Relaxed crystal structures

Zr8CO3 (C2/m), relaxed in r2SCAN:
{"group": "C2/m", "cell": {"a": 10.484, "b": 6.582, "c": 7.734, "beta": 132.49}, "sites": [["Zr", "4i", 0.0388, 0, 0.3293], ["Zr", "4i", 0.4631, 0, 0.6664], ["Zr", "8j", 0.2071, 0.2469, 0.1643], ["C", "2a", 0, 0, 0], ["O", "2b", 0, 0.5, 0], ["O", "4f", 0.25, 0.25, 0.5]]}

Zr9C4O2 (C2/m), relaxed in r2SCAN:
{"group": "C2/m", "cell": {"a": 10.895, "b": 3.315, "c": 13.926, "beta": 114.41}, "sites": [["Zr", "2c", 0, 0, 0.5], ["Zr", "4i", -0.0057, 0, 0.1671], ["Zr", "4i", 0.346, 0, 0.2802], ["Zr", "4i", 0.3386, 0, 0.6145], ["Zr", "4i", 0.3233, 0, 0.9428], ["C", "4i", 0.005, 0, 0.3368], ["C", "4i", 0.3352, 0, 0.1111], ["O", "4i", 0.3371, 0, 0.4499]]}

HfZr5C4 (C2/m), relaxed in r2SCAN:
{"group": "C2/m", "cell": {"a": 14.408, "b": 3.331, "c": 6.666, "beta": 103.87}, "sites": [["Hf", "2a", 0, 0, 0], ["Zr", "2c", 0, 0, 0.5], ["Zr", "4i", 0.3349, 0, 0.15], ["Zr", "4i", 0.338, 0, 0.6814], ["C", "4i", 0.1676, 0, 0.0894], ["C", "4i", 0.4986, 0, 0.7496]]}

Zr3C2N (Immm), relaxed in r2SCAN:
{"group": "Immm", "cell": {"a": 3.304, "b": 4.666, "c": 9.916}, "sites": [["Zr", "2a", 0, 0, 0], ["Zr", "4i", 0, 0, 0.3323], ["C", "4j", 0.5, 0, 0.1673], ["N", "2d", 0.5, 0, 0.5]]}

Zr4NbC4 (I4/m), relaxed in r2SCAN:
{"group": "I4/m", "cell": {"a": 7.329, "c": 4.724}, "sites": [["Zr", "8h", 0.1912, 0.3913, 0], ["Nb", "2a", 0, 0, 0], ["C", "8h", 0.0943, 0.708, 0]]}

Zr4NbC4 (I4/m), relaxed in PBEsol:
{"group": "I4/m", "cell": {"a": 7.27, "c": 4.672}, "sites": [["Zr", "8h", 0.1921, 0.3923, 0], ["Nb", "2a", 0, 0, 0], ["C", "8h", 0.0943, 0.7076, 0]]}

HfZr2C3 (P-3m1), relaxed in r2SCAN:
{"group": "P-3m1", "cell": {"a": 3.315, "c": 8.122}, "sites": [["Hf", "1a", 0, 0, 0], ["Zr", "2d", "1/3", "2/3", 0.3321], ["C", "1b", 0, 0, 0.5], ["C", "2d", "1/3", "2/3", 0.8365]]}

HfZr2C3 (P-3m1), relaxed in LDA:
{"group": "P-3m1", "cell": {"a": 3.266, "c": 8.001}, "sites": [["Hf", "1a", 0, 0, 0], ["Zr", "2d", "1/3", "2/3", 0.332], ["C", "1b", 0, 0, 0.5], ["C", "2d", "1/3", "2/3", 0.8366]]}
